Relaxed point defects in SOF2 (P21/c)

Each is one defect in a periodic cell, named by the atoms that it adds and removes. Nearby atoms may have rearranged, and its site needn't be the most stable one. Unless it was free, the lattice is the bulk crystal's, which may come from another functional.

Cl in place of one S atom (ClF64O32S31, charge +1), loosely relaxed in r2SCAN+rVV10:
128
Lattice="10.2913 -6.6891 -0.0698 10.2913 6.6891 -0.0698 -1.9666 0 13.8304" pbc="T T T"
F 3.086 1.44 0.537
F 11.072 -5.465 0.588
F 18.638 1.166 0.601
F 8.186 1.128 0.748
F 13.398 1.118 0.689
F 5.863 1.061 0.784
F 11.08 1.136 0.778
F 16.323 1.115 0.751
F 13.736 3.9 1.279
F 16.036 -2.757 1.382
F 10.861 -2.694 1.382
F 10.923 3.986 1.406
F 8.552 -2.741 1.47
F 13.728 -2.65 1.541
F 8.623 3.907 1.633
F 5.726 -2.816 1.723
S 2.008 1.206 1.688
S 12.287 1.102 1.834
S 17.561 1.108 1.781
S 7.047 1.069 1.869
S 9.711 -1.786 2.031
S 14.964 -1.76 2.034
S 4.509 -1.857 2.091
O 2.146 -0.165 2.064
S 9.787 4.902 2.065
O 17.615 -0.225 2.287
O 7.083 -0.26 2.385
O 12.289 -0.22 2.363
O 9.863 -5.357 3.223
O 9.765 -2.061 3.431
O 15.042 -1.993 3.441
O 9.587 1.245 3.407
O 14.943 1.26 3.353
O 4.276 -2.088 3.487
O 4.525 1.335 3.462
O 9.936 4.694 3.476
O 7.071 -3.642 4.477
O 12.288 -3.586 4.456
F 1.983 -0.995 4.482
O 7.241 3.123 4.514
O 12.235 3.23 4.511
Cl 10.013 -5.146 4.693
S 9.632 1.456 4.814
S 15.026 1.48 4.758
S 4.681 1.63 4.846
S 12.376 -2.244 4.939
S 7.25 -2.316 4.962
S 7.277 4.45 5.032
S 12.336 4.43 5.176
F 16.164 0.499 5.292
F 10.942 0.663 5.316
F 13.847 0.588 5.396
F 5.852 0.66 5.352
F 8.962 -6.219 5.482
F 8.64 0.385 5.456
F 3.556 0.736 5.599
F 13.577 -2.278 6.006
F 3.284 -2.054 6.046
F 8.407 -2.421 6.065
F 6.099 -2.118 6.081
F 11.26 -2.138 6.079
F 8.515 4.439 6.081
F 6.194 4.484 6.203
F 11.285 4.715 6.197
F 12.448 2.465 7.408
F 10.146 -4.494 7.521
F 7.253 -4.511 7.569
F 2.166 2.068 7.625
F 7.328 2.181 7.641
F 15.23 2.247 7.618
F 10.146 2.319 7.639
F 5.01 2.28 7.72
F 15.108 -0.584 8.265
F 9.937 -0.526 8.301
F 12.796 -0.521 8.305
F 17.933 -0.548 8.302
F 9.953 5.993 8.288
F 2.513 -0.739 8.422
F 4.822 -0.565 8.402
F 7.625 -0.587 8.373
S 11.296 -4.451 8.653
S 6.171 -4.422 8.741
S 11.393 2.283 8.658
S 6.213 2.282 8.793
S 8.822 -1.507 8.919
S 13.939 -1.497 8.881
S 8.747 5.147 8.962
O 11.363 -3.091 9.07
S 3.759 -1.557 9.066
O 6.222 -3.075 9.206
O 6.278 3.623 9.271
O 11.387 3.552 9.294
O 8.742 -4.656 10.138
O 13.919 2.083 10.245
O 8.859 -1.282 10.325
O 13.968 -1.255 10.285
O 3.667 2.079 10.307
O 8.842 2.065 10.286
O 8.821 5.436 10.354
O 3.743 -1.245 10.452
O 16.54 0.234 11.391
O 1.118 0.276 11.387
O 11.4 0.291 11.371
O 6.262 0.259 11.456
S 8.821 -4.851 11.551
S 8.874 1.824 11.693
S 13.979 1.833 11.651
S 3.681 1.856 11.717
S 16.572 -1.102 11.886
S 1.157 -1.038 11.935
S 11.455 -1.047 11.864
F 9.998 -3.879 12.037
S 6.321 -1.073 11.957
F 7.689 -3.9 12.167
F 12.852 -3.851 12.24
F 4.877 -3.924 12.253
F 7.713 2.742 12.307
F 4.873 2.77 12.279
F 10.024 2.79 12.259
F 12.858 2.783 12.291
F 12.643 -1.04 12.947
F 15.457 -1.16 13.036
F 0.004 -1.079 13.043
F 7.528 -1.067 13.021
F 10.328 -1.131 12.998
F 2.325 -0.994 13.044
F 7.484 5.568 13.029
F 5.206 -1.151 13.108

Cl in place of one S atom (ClF64O32S31, charge -1), loosely relaxed in r2SCAN+rVV10:
128
Lattice="10.2913 -6.6891 -0.0698 10.2913 6.6891 -0.0698 -1.9666 0 13.8304" pbc="T T T"
F 8.304 1.178 0.64
F 13.45 1.174 0.601
F 11.137 1.147 0.722
F 16.306 1.152 0.743
F 18.622 1.172 0.689
F 11.074 -5.97 0.823
F 5.994 1.284 0.84
F 2.857 1.731 0.876
F 8.659 4.003 0.994
F 14.11 3.765 1.34
F 8.749 -2.695 1.449
F 6.124 -2.814 1.52
F 11.059 -2.793 1.469
F 13.815 -2.507 1.545
F 16.124 -2.619 1.602
O 2.684 -0.493 1.736
F 10.855 3.849 1.715
S 12.354 1.179 1.777
S 17.504 1.175 1.838
S 2.049 0.765 1.889
S 7.253 1.214 1.851
S 4.893 -1.878 1.981
S 9.937 -1.792 2.03
S 14.997 -1.612 2.136
S 9.573 4.697 2.224
O 12.398 -0.137 2.324
O 7.239 -0.115 2.364
O 17.505 -0.133 2.397
O 9.67 -5.168 3.237
O 14.892 1.426 3.334
O 9.043 3.949 3.328
O 4.833 -2.02 3.398
O 9.917 -1.997 3.44
O 9.881 1.154 3.363
O 14.946 -1.821 3.547
O 4.528 1.348 3.465
F 10.981 5.611 3.531
O 12.172 3.274 4.385
O 7.227 -3.57 4.522
O 12.354 -3.533 4.522
Cl 9.956 -5.21 4.695
S 9.877 1.551 4.731
S 14.946 1.674 4.737
O 6.83 3.005 4.778
S 4.509 1.531 4.877
S 12.433 4.601 4.857
S 7.272 -2.232 5
S 12.386 -2.19 4.998
S 7.132 4.359 5.097
F 16.104 0.71 5.29
F 19.168 0.402 5.363
F 5.605 0.505 5.447
F 3.291 0.622 5.415
F 11.009 0.634 5.419
F 8.686 0.692 5.404
F 13.792 0.757 5.373
F 11.304 4.883 5.976
F 8.487 -2.206 6.063
F 13.579 -2.163 6.082
F 11.265 -2.125 6.142
F 8.405 4.277 6.084
F 3.261 -2.397 6.157
F 6.171 -2.157 6.165
F 16.428 -1.974 6.249
F 12.457 -4.509 7.538
F 7.31 -4.478 7.587
F 10.14 -4.476 7.566
F 12.431 2.133 7.608
F 10.121 2.345 7.627
F 15.283 2.265 7.638
F 7.273 2.137 7.675
F 4.96 2.293 7.73
F 4.777 -0.599 8.303
F 9.913 -0.561 8.316
F 17.922 -0.551 8.32
F 9.943 6.095 8.302
F 2.468 -0.595 8.434
F 7.603 -0.599 8.425
F 15.05 -0.537 8.415
F 12.738 -0.602 8.458
S 11.315 -4.464 8.662
S 11.298 2.266 8.72
S 6.213 -4.43 8.751
S 6.154 2.262 8.806
S 3.652 -1.55 8.937
S 8.799 -1.535 8.934
S 8.791 5.162 8.908
S 13.933 -1.542 8.966
O 11.339 -3.131 9.166
O 11.411 3.592 9.231
O 6.264 -3.099 9.262
O 6.245 3.601 9.287
O 8.796 -4.679 10.27
O 3.73 -1.322 10.345
O 8.855 -1.327 10.344
O 3.613 2.04 10.325
O 8.78 2.007 10.266
O 13.953 2.013 10.264
O 8.846 5.365 10.319
O 13.954 -1.381 10.383
O 16.49 0.255 11.247
O 11.407 0.238 11.398
O 1.095 0.284 11.381
O 6.242 0.264 11.412
S 8.87 -4.882 11.681
S 3.685 1.841 11.736
S 8.831 1.824 11.68
S 14.004 1.818 11.676
S 1.184 -1.062 11.85
S 6.28 -1.071 11.91
S 11.46 -1.089 11.914
S 16.607 -1.031 11.858
F 10.025 -3.891 12.178
F 4.867 2.8 12.232
F 10.04 2.751 12.175
F 7.718 -3.955 12.303
F 4.897 -3.918 12.26
F 7.728 2.813 12.276
F 12.878 2.79 12.276
F 2.555 2.792 12.356
F 0.032 -1.21 12.937
F 7.542 5.803 12.937
F 7.497 -1.085 12.96
F 12.653 -1.069 12.988
F 2.348 -1.025 12.957
F 15.509 -1.042 13.018
F 5.176 -1.123 13.07
F 10.333 -1.149 13.051

Cl in place of one S atom (ClF64O32S31, charge -3), loosely relaxed in r2SCAN+rVV10:
128
Lattice="10.2913 -6.6891 -0.0698 10.2913 6.6891 -0.0698 -1.9666 0 13.8304" pbc="T T T"
F 11.1 -5.646 0.411
F 11.099 1.089 0.522
F 8.289 1.211 0.466
F 5.979 1.136 0.644
F 13.421 1.157 0.558
F 18.729 1.094 0.729
F 3.062 1.316 0.825
F 11.005 3.805 1.091
F 10.905 -2.738 1.384
F 5.733 -2.403 1.383
F 13.95 -2.427 1.442
F 8.707 3.828 1.355
F 8.587 -2.739 1.456
F 13.749 3.955 1.488
F 5.951 4.017 1.586
S 12.247 1.14 1.66
S 7.216 1.222 1.671
F 16.687 1.367 1.743
S 1.713 0.987 1.841
S 9.764 -1.764 1.947
S 9.937 4.759 1.872
S 4.485 -1.578 1.985
S 15.192 -1.554 1.969
O 1.971 -0.418 2.067
O 12.26 -0.182 2.185
O 7.303 -0.078 2.244
S 18.258 0.975 2.273
O 18.073 -0.432 2.515
O 10.122 -5.724 2.637
O 9.774 1.436 3.172
O 14.385 1.613 3.247
O 4.884 1.667 3.199
O 10.092 4.422 3.241
O 9.803 -1.888 3.362
O 4.619 -1.687 3.399
O 15.122 -1.628 3.387
Cl 10.552 -5.893 4.316
O 12.635 -3.213 4.267
O 7.337 3.558 4.318
O 7.079 -3.321 4.389
S 4.777 1.827 4.61
S 9.85 1.777 4.555
S 14.814 1.812 4.587
O 12.5 3.543 4.664
S 12.614 -1.896 4.79
F 16.064 0.838 4.782
S 7.19 -2.006 4.908
F 3.63 0.826 5.062
F 11.085 0.908 5.109
F 5.944 0.885 5.22
F 8.769 0.829 5.269
S 7.398 4.573 5.34
S 12.253 4.813 5.284
F 13.851 0.87 5.47
F 11.416 -1.841 5.856
F 8.415 -2.048 5.956
F 13.739 -1.88 5.954
F 6.103 -1.918 6.096
F 8.516 3.952 6.325
F 6.161 4.147 6.29
F 3.238 -1.717 6.356
F 1.16 0.388 6.42
F 11.268 4.42 6.489
F 10.189 -4.123 6.957
F 17.735 -0.52 7.141
F 12.533 -4.051 7.19
F 15.338 2.071 7.422
F 7.349 -4.289 7.482
F 12.519 1.848 7.64
F 7.248 1.866 7.647
F 4.933 1.994 7.646
F 10.214 2.14 7.668
S 11.268 -4.596 8.038
F 9.91 -0.82 8.175
F 14.935 -0.65 8.384
F 12.638 -0.938 8.46
F 7.613 -0.845 8.492
F 4.681 -0.699 8.519
S 6.233 -4.557 8.582
F -0.863 -0.02 8.738
S 6.102 2.017 8.749
F 2.379 -0.738 8.828
S 11.382 1.999 8.764
S 8.859 -1.766 8.931
S 13.937 -1.772 8.906
S 8.569 5.348 8.968
O 11.134 -3.575 9.056
O 6.041 -3.288 9.213
S 3.6 -1.702 9.155
O 6.161 3.365 9.203
O 11.562 3.297 9.308
F 17.624 -0.518 9.596
O 8.768 1.736 10.145
O 3.531 1.827 10.191
O 9.215 4.867 10.174
O 8.463 -4.489 10.285
O 13.954 -1.657 10.329
O 9.028 -1.477 10.318
O 13.921 1.876 10.541
O 3.778 -1.574 10.568
O 6.265 0.084 11.302
O 11.413 0.154 11.362
O 0.927 0.257 11.374
S 8.709 -4.843 11.639
S 3.534 1.673 11.604
S 8.767 1.678 11.566
O 16.152 0.287 11.704
S 11.467 -1.192 11.825
S 1.021 -1.097 11.812
S 6.281 -1.219 11.877
S 16.389 -1.103 11.906
S 13.895 1.828 11.962
F 9.957 2.634 12.045
F 7.64 2.716 12.043
F 9.918 -3.905 12.106
F 4.772 2.566 12.12
F 2.463 2.717 12.168
F 12.731 2.846 12.401
F 7.638 -3.993 12.493
F 4.756 -3.868 12.527
F 7.46 5.53 12.818
F 7.534 -1.192 12.891
F 12.7 -1.202 12.859
F 2.197 -1.058 12.934
F 10.183 5.416 12.853
F 10.386 -1.262 13.004
F 5.221 -1.161 13.071
F 15.484 -1.485 13.172

Cl in place of one S atom (ClF64O32S31, charge -2, atomic moments summing to 0.8 μB), loosely relaxed in r2SCAN+rVV10:
128
Lattice="10.2913 -6.6891 -0.0698 10.2913 6.6891 -0.0698 -1.9666 0 13.8304" pbc="T T T"
F 13.477 1.233 0.535
F 18.669 1.145 0.622
F 16.353 1.158 0.631
F 11.163 1.138 0.669
F 8.312 1.153 0.705
F 6.003 1.181 0.843
F 8.569 3.879 0.947
F 12.61 -4.733 1.139
F 0.66 0.376 1.075
F 13.824 -2.468 1.367
F 14.075 3.83 1.388
F 8.711 -2.673 1.472
F 16.109 -2.714 1.54
F 11.02 -2.603 1.454
F 10.825 3.817 1.455
F 6.094 -2.889 1.602
O 2.881 -0.287 1.73
S 12.391 1.211 1.719
S 17.568 1.085 1.798
S 7.23 1.205 1.891
S 4.918 -1.871 2.018
S 15.03 -1.604 1.974
S 9.848 -1.719 2.082
S 1.884 0.659 2.092
S 9.55 4.591 2.091
O 17.483 -0.288 2.191
O 12.47 -0.103 2.259
O 7.26 -0.106 2.45
O 9.199 -5.259 3.16
O 9.169 3.845 3.249
O 14.9 1.47 3.314
F 11.135 5.59 3.256
O 4.833 -1.964 3.437
O 14.902 -1.72 3.386
O 10.042 1.091 3.395
O 4.688 1.42 3.44
O 9.863 -1.989 3.48
O 12.312 3.296 4.307
O 12.526 -3.526 4.388
Cl 9.02 -6.028 4.56
O 7.161 -3.483 4.613
O 6.696 3.271 4.62
S 10.003 1.539 4.747
S 14.942 1.685 4.722
S 4.624 1.613 4.848
S 12.514 4.632 4.783
S 12.476 -2.194 4.878
S 7.286 -2.139 5.053
S 7.322 4.408 5.225
F 16.064 0.687 5.276
F 13.753 0.788 5.333
F 3.465 0.611 5.362
F 5.782 0.665 5.45
F 8.693 0.83 5.368
F 10.993 0.54 5.538
F 11.299 4.903 5.795
F 11.372 -2.201 6.045
F 13.684 -2.091 5.956
F 8.512 -2.139 6.106
F 8.514 3.733 6.062
F 3.248 -2.332 6.158
F 6.201 -1.977 6.23
F 18.906 -0.373 6.323
F 6.419 4.663 6.548
F 12.431 -4.457 7.478
F 10.116 -4.313 7.537
F 7.297 -4.339 7.62
F 12.454 2.152 7.551
F 15.271 2.384 7.64
F 7.21 2.08 7.731
F 4.902 2.262 7.747
F 10.153 2.384 7.685
F 12.757 -0.552 8.345
F 4.792 -0.543 8.337
F 15.069 -0.508 8.289
F 2.482 -0.53 8.434
F 9.909 -0.545 8.385
F 7.6 -0.593 8.501
S 11.295 -4.368 8.604
F -0.311 -0.245 8.718
F 17.92 -0.201 8.739
S 11.376 2.308 8.72
S 6.193 -4.355 8.766
S 6.082 2.246 8.843
S 8.788 5.383 8.788
S 3.651 -1.493 8.948
S 13.948 -1.498 8.856
S 8.8 -1.53 8.991
O 11.389 -3.039 9.124
O 11.528 3.639 9.203
O 6.229 -3.045 9.334
O 6.17 3.591 9.302
O 8.776 1.862 10.224
O 8.878 5.002 10.169
O 13.975 -1.329 10.272
O 3.55 2.033 10.342
O 13.97 2.001 10.258
O 8.796 -4.576 10.401
O 3.708 -1.278 10.359
O 8.862 -1.345 10.405
O 11.414 0.231 11.296
O 16.535 0.32 11.31
O 6.216 0.211 11.431
O 1.041 0.284 11.463
S 8.844 1.76 11.642
S 3.648 1.809 11.746
S 14.042 1.812 11.671
S 8.879 -4.797 11.806
S 11.481 -1.085 11.838
S 16.626 -1.029 11.768
S 1.134 -1.085 11.861
S 6.289 -1.104 11.973
F 10.039 2.732 12.087
F 4.915 -3.889 12.229
F 4.861 2.734 12.235
F 7.723 2.756 12.201
F 10.063 -3.843 12.302
F 12.898 2.759 12.277
F 2.552 2.767 12.41
F 7.752 -3.859 12.458
F 2.322 -1.097 12.945
F 15.522 -1.148 12.915
F 12.708 -1.04 12.869
F 10.298 5.412 12.894
F 7.555 5.67 12.867
F 10.392 -1.111 13.012
F 7.505 -1.042 13.024
F 5.184 -1.144 13.133

Cl in place of one S atom (ClF64O32S31, atomic moments summing to 0.9 μB), loosely relaxed in r2SCAN+rVV10:
128
Lattice="10.2913 -6.6891 -0.0698 10.2913 6.6891 -0.0698 -1.9666 0 13.8304" pbc="T T T"
F 10.993 -5.079 0.306
F 13.429 1.212 0.636
F 18.544 1.17 0.572
F 3.038 1.144 0.714
F 16.233 1.065 0.696
F 8.255 1.16 0.697
F 5.936 1.101 0.789
F 11.113 1.134 0.756
F 16.057 -2.753 1.345
F 13.745 -2.772 1.45
F 10.936 4.052 1.389
F 5.766 -2.807 1.469
F 8.642 -2.745 1.543
F 10.955 -2.594 1.494
F 8.625 3.901 1.462
F 13.746 4.018 1.519
S 17.458 1.081 1.738
Cl 1.792 1.013 1.802
S 12.335 1.157 1.806
S 7.146 1.093 1.85
S 14.917 -1.812 1.968
S 9.731 4.918 2.008
S 4.701 -1.795 2.106
S 9.756 -1.727 2.083
O 17.536 -0.255 2.234
O 7.194 -0.243 2.344
O 12.4 -0.167 2.327
O 2.297 -0.075 2.659
O 9.836 -5.359 3.261
O 14.937 1.347 3.324
O 14.979 -2.023 3.377
O 4.698 1.315 3.425
O 9.76 1.349 3.373
O 9.797 4.696 3.415
O 4.743 -2.025 3.513
O 9.798 -1.943 3.494
O 12.341 -3.599 4.365
O 7.265 -3.581 4.488
O 7.216 3.111 4.515
O 12.374 3.109 4.499
S 9.839 -5.141 4.674
S 14.98 1.542 4.736
S 4.71 1.538 4.832
S 9.815 1.551 4.784
S 12.406 -2.275 4.892
S 7.298 -2.254 5.01
S 12.434 4.441 5.001
S 7.245 4.451 5.001
F 8.687 -6.093 5.242
F 0.709 0.596 5.302
F 10.993 0.593 5.3
F 13.845 0.582 5.337
F 16.155 0.581 5.255
F 3.552 0.598 5.429
F 5.865 0.583 5.405
F 8.682 0.596 5.395
F 13.617 -2.308 5.951
F 8.466 4.482 6.05
F 3.337 -2.259 6.145
F 8.492 -2.264 6.088
F 11.305 -2.221 6.052
F 11.311 4.522 6.139
F 6.174 -2.215 6.151
F 6.148 4.505 6.168
F 12.455 -4.574 7.515
F 7.275 -4.546 7.526
F 10.139 -4.486 7.543
F 7.297 2.185 7.617
F 12.441 2.176 7.571
F 15.255 2.209 7.619
F 4.979 2.228 7.712
F 10.125 2.246 7.671
F 9.93 -0.597 8.296
F 12.766 -0.611 8.319
F 15.078 -0.618 8.272
F 17.906 -0.629 8.344
F 9.927 6.058 8.304
F 4.777 -0.611 8.39
F 7.619 -0.592 8.393
F 2.468 -0.626 8.522
S 11.318 -4.468 8.641
S 6.205 -4.461 8.716
S 11.337 2.226 8.732
S 6.189 2.228 8.774
S 13.931 -1.565 8.871
S 8.797 -1.546 8.922
S 8.798 5.116 8.944
S 3.661 -1.572 9.025
O 11.369 -3.122 9.105
O 6.264 -3.118 9.188
O 6.228 3.558 9.286
O 11.392 3.552 9.252
O 8.761 -4.751 10.082
O 13.948 2.011 10.24
O 13.959 -1.351 10.281
O 8.852 -1.323 10.33
O 3.609 2.007 10.312
O 8.78 2.013 10.287
O 8.858 5.346 10.349
O 3.734 -1.359 10.434
O 16.52 0.216 11.312
O 6.264 0.227 11.448
O 11.389 0.238 11.376
S 8.851 -4.875 11.505
O 1.117 0.2 11.455
S 14.003 1.787 11.647
S 3.681 1.778 11.718
S 8.842 1.795 11.695
S 16.595 -1.111 11.825
F 10.043 -3.883 11.908
S 6.31 -1.11 11.94
S 11.444 -1.102 11.858
S 1.144 -1.115 12
F 7.726 -3.881 12.071
F 4.89 -3.953 12.248
F 4.862 2.731 12.239
F 10.017 2.755 12.219
F 7.706 2.74 12.322
F 12.87 2.734 12.276
F 2.552 2.717 12.362
F 12.661 -1.111 12.912
F 10.346 -1.18 13.021
F 15.485 -1.189 12.979
F 7.522 -1.121 12.997
F 7.51 5.606 12.96
F 5.205 -1.174 13.102
F 2.353 -1.098 13.066
F 0.031 -1.128 13.159

Cl in place of one S atom (ClF64O32S31, charge +1), relaxed in HSE06:
128
Lattice="10.2913 -6.6891 -0.0698 10.2913 6.6891 -0.0698 -1.9666 0 13.8304" pbc="T T T"
F 3.088 1.424 0.547
F 11.1 -5.435 0.618
F 18.605 1.19 0.632
F 13.393 1.134 0.712
F 5.893 1.082 0.799
F 11.104 1.145 0.789
F 16.319 1.112 0.751
F 8.184 1.161 0.766
F 13.735 3.936 1.28
F 16.025 -2.762 1.37
F 10.851 -2.7 1.388
F 10.895 3.977 1.38
F 8.565 -2.74 1.473
F 13.741 -2.679 1.507
F 8.624 3.899 1.622
F 5.699 -2.812 1.712
S 2.027 1.221 1.692
S 12.29 1.098 1.833
S 17.528 1.112 1.781
S 7.06 1.08 1.87
S 9.714 -1.81 2.03
S 14.95 -1.796 2.009
S 9.781 4.877 2.039
S 4.511 -1.852 2.079
O 2.144 -0.141 2.064
O 12.294 -0.22 2.34
O 17.589 -0.217 2.267
O 7.1 -0.247 2.36
O 9.864 -5.388 3.289
O 9.767 -2.077 3.42
O 15.016 -2.03 3.404
O 9.622 1.232 3.422
O 14.928 1.246 3.368
O 9.943 4.676 3.438
O 4.279 -2.076 3.465
O 4.52 1.313 3.47
O 7.066 -3.635 4.485
O 12.303 -3.603 4.478
F 1.984 -0.995 4.48
O 7.226 3.127 4.515
O 12.241 3.26 4.509
Cl 9.989 -5.169 4.74
S 9.666 1.44 4.818
S 15.016 1.467 4.761
S 4.672 1.611 4.843
S 12.381 -2.265 4.938
S 7.249 -2.316 4.957
S 7.277 4.452 5.007
S 12.34 4.449 5.172
F 16.144 0.511 5.289
F 10.95 0.65 5.316
F 5.843 0.678 5.343
F 13.854 0.595 5.398
F 8.946 -6.206 5.503
F 8.671 0.405 5.457
F 3.574 0.719 5.59
F 8.395 -2.409 6.039
F 13.564 -2.272 5.991
F 3.279 -2.053 6.031
F 8.498 4.445 6.038
F 6.118 -2.108 6.06
F 11.277 -2.147 6.057
F 6.208 4.519 6.161
F 11.299 4.714 6.184
F 12.432 2.404 7.438
F 7.252 -4.51 7.616
F 10.168 -4.489 7.584
F 2.156 2.062 7.673
F 7.314 2.192 7.674
F 5.028 2.283 7.739
F 10.162 2.287 7.676
F 15.259 2.252 7.651
F 15.085 -0.585 8.269
F 17.95 -0.566 8.311
F 9.92 -0.532 8.309
F 12.801 -0.516 8.317
F 9.945 5.992 8.296
F 2.525 -0.73 8.421
F 4.806 -0.563 8.407
F 7.635 -0.597 8.374
S 11.309 -4.451 8.691
S 11.398 2.264 8.671
S 6.178 -4.411 8.764
S 6.209 2.297 8.802
S 8.818 -1.494 8.918
S 13.931 -1.475 8.882
S 8.759 5.155 8.96
O 11.382 -3.102 9.102
S 3.751 -1.534 9.06
O 6.228 -3.071 9.213
O 11.404 3.537 9.274
O 6.267 3.633 9.26
O 8.752 -4.642 10.183
O 8.85 -1.269 10.313
O 13.964 -1.234 10.274
O 3.665 2.086 10.322
O 8.846 2.082 10.304
O 13.924 2.102 10.27
O 8.829 5.439 10.341
O 3.732 -1.228 10.434
O 16.533 0.241 11.379
O 1.105 0.257 11.397
O 11.39 0.273 11.38
O 6.258 0.268 11.451
S 8.826 -4.83 11.585
S 8.881 1.845 11.699
S 3.681 1.862 11.719
S 13.977 1.853 11.663
S 11.447 -1.061 11.848
S 1.143 -1.055 11.922
S 6.317 -1.059 11.935
S 16.563 -1.09 11.857
F 9.988 -3.873 12.067
F 7.704 -3.899 12.191
F 12.868 -3.862 12.238
F 4.867 -3.934 12.266
F 7.732 2.742 12.308
F 4.861 2.755 12.274
F 10.015 2.799 12.255
F 12.876 2.793 12.299
F 12.624 -1.071 12.909
F 10.339 -1.163 12.968
F 15.466 -1.156 12.992
F 0.012 -1.103 13.02
F 7.507 -1.06 12.982
F 2.302 -1.029 13.006
F 7.462 5.564 12.977
F 5.217 -1.147 13.067

Cl in place of one S atom (ClF64O32S31, atomic moments summing to 0.9 μB), loosely relaxed in HSE06:
128
Lattice="10.2913 -6.6891 -0.0698 10.2913 6.6891 -0.0698 -1.9666 0 13.8304" pbc="T T T"
F 2.899 1.579 0.618
F 16.271 0.993 0.73
F 8.239 1.158 0.705
F 13.418 1.17 0.653
F 8.257 -5.444 0.776
F 5.951 1.167 0.835
F 11.135 1.237 0.79
F 11.069 -5.86 0.971
F 8.72 3.87 1.048
F 14 3.804 1.303
F 5.992 -2.884 1.428
F 8.708 -2.665 1.499
F 10.991 -2.734 1.501
F 13.809 -2.684 1.502
F 16.101 -2.687 1.548
F 10.928 4.047 1.659
S 2.146 0.921 1.848
S 17.423 1.129 1.809
S 12.346 1.17 1.812
O 2.638 -0.396 1.907
S 7.162 1.125 1.861
S 4.831 -1.933 1.95
S 9.875 -1.728 2.008
S 14.939 -1.765 2.1
S 9.566 4.74 2.072
O 12.339 -0.154 2.308
O 7.184 -0.2 2.351
O 17.565 -0.166 2.362
O 9.248 4.209 3.341
O 4.788 -2.126 3.352
O 9.867 -1.852 3.416
O 9.727 1.245 3.395
O 14.912 1.28 3.367
O 9.543 -4.682 3.549
O 14.906 -1.999 3.496
O 4.595 1.387 3.46
F 0.639 -0.153 3.827
O 12.203 -3.551 4.516
O 12.165 3.27 4.454
O 7.135 -3.611 4.559
Cl 10.095 -5.245 4.721
S 9.764 1.512 4.782
S 14.98 1.517 4.761
O 7.002 2.983 4.771
S 4.571 1.532 4.865
S 12.536 4.559 4.9
S 7.264 -2.275 4.997
S 12.331 -2.213 4.969
S 7.126 4.353 5.094
F 9.048 -6.29 5.328
F 16.125 0.564 5.293
F 10.989 0.673 5.333
F 5.633 0.503 5.417
F 8.703 0.528 5.429
F 3.349 0.643 5.366
F 13.839 0.623 5.393
F 8.493 -2.303 6.005
F 13.52 -2.257 6.013
F 11.474 4.941 6.013
F 3.382 -2.385 6.061
F 11.245 -2.059 6.101
F 8.389 4.437 6.055
F 6.216 -2.111 6.167
F 16.406 -2.099 6.219
F 12.452 -4.565 7.588
F 7.316 -4.524 7.625
F 10.169 -4.506 7.605
F 12.442 2.186 7.586
F 15.32 2.239 7.65
F 10.158 2.321 7.642
F 7.296 2.173 7.693
F 5.008 2.228 7.756
F 4.779 -0.61 8.332
F 15.05 -0.57 8.35
F 17.922 -0.599 8.337
F 9.909 -0.535 8.32
F 9.915 6.076 8.303
F 7.625 -0.596 8.398
F 12.765 -0.58 8.395
F 2.499 -0.6 8.467
S 11.328 -4.468 8.696
S 11.334 2.267 8.706
S 6.222 -4.435 8.764
S 6.189 2.255 8.815
S 8.81 -1.499 8.922
S 13.925 -1.521 8.919
S 8.791 5.158 8.937
S 3.67 -1.536 8.971
O 11.359 -3.129 9.147
O 6.278 -3.102 9.231
O 11.412 3.582 9.219
O 6.229 3.589 9.281
O 8.789 -4.694 10.286
O 8.85 -1.291 10.32
O 13.95 -1.337 10.32
O 8.807 2.035 10.288
O 3.62 2.061 10.339
O 13.943 2.066 10.259
O 8.851 5.394 10.329
O 3.747 -1.312 10.366
O 16.491 0.247 11.288
O 1.096 0.249 11.407
O 11.395 0.236 11.41
O 6.25 0.265 11.434
S 8.883 -4.857 11.688
S 3.679 1.848 11.737
S 8.86 1.835 11.688
S 13.982 1.839 11.655
S 16.608 -1.052 11.837
S 1.176 -1.079 11.892
S 6.294 -1.071 11.895
S 11.446 -1.092 11.892
F 10.013 -3.852 12.141
F 10.029 2.768 12.197
F 7.735 -3.958 12.3
F 4.873 -3.948 12.262
F 4.853 2.77 12.251
F 7.747 2.778 12.29
F 12.881 2.795 12.268
F 2.57 2.79 12.352
F 7.494 -1.104 12.932
F 12.628 -1.099 12.948
F 7.509 5.747 12.943
F 0.049 -1.197 12.985
F 5.205 -1.155 13.036
F 10.34 -1.173 13.017
F 15.515 -1.124 12.976
F 2.335 -1.041 12.971
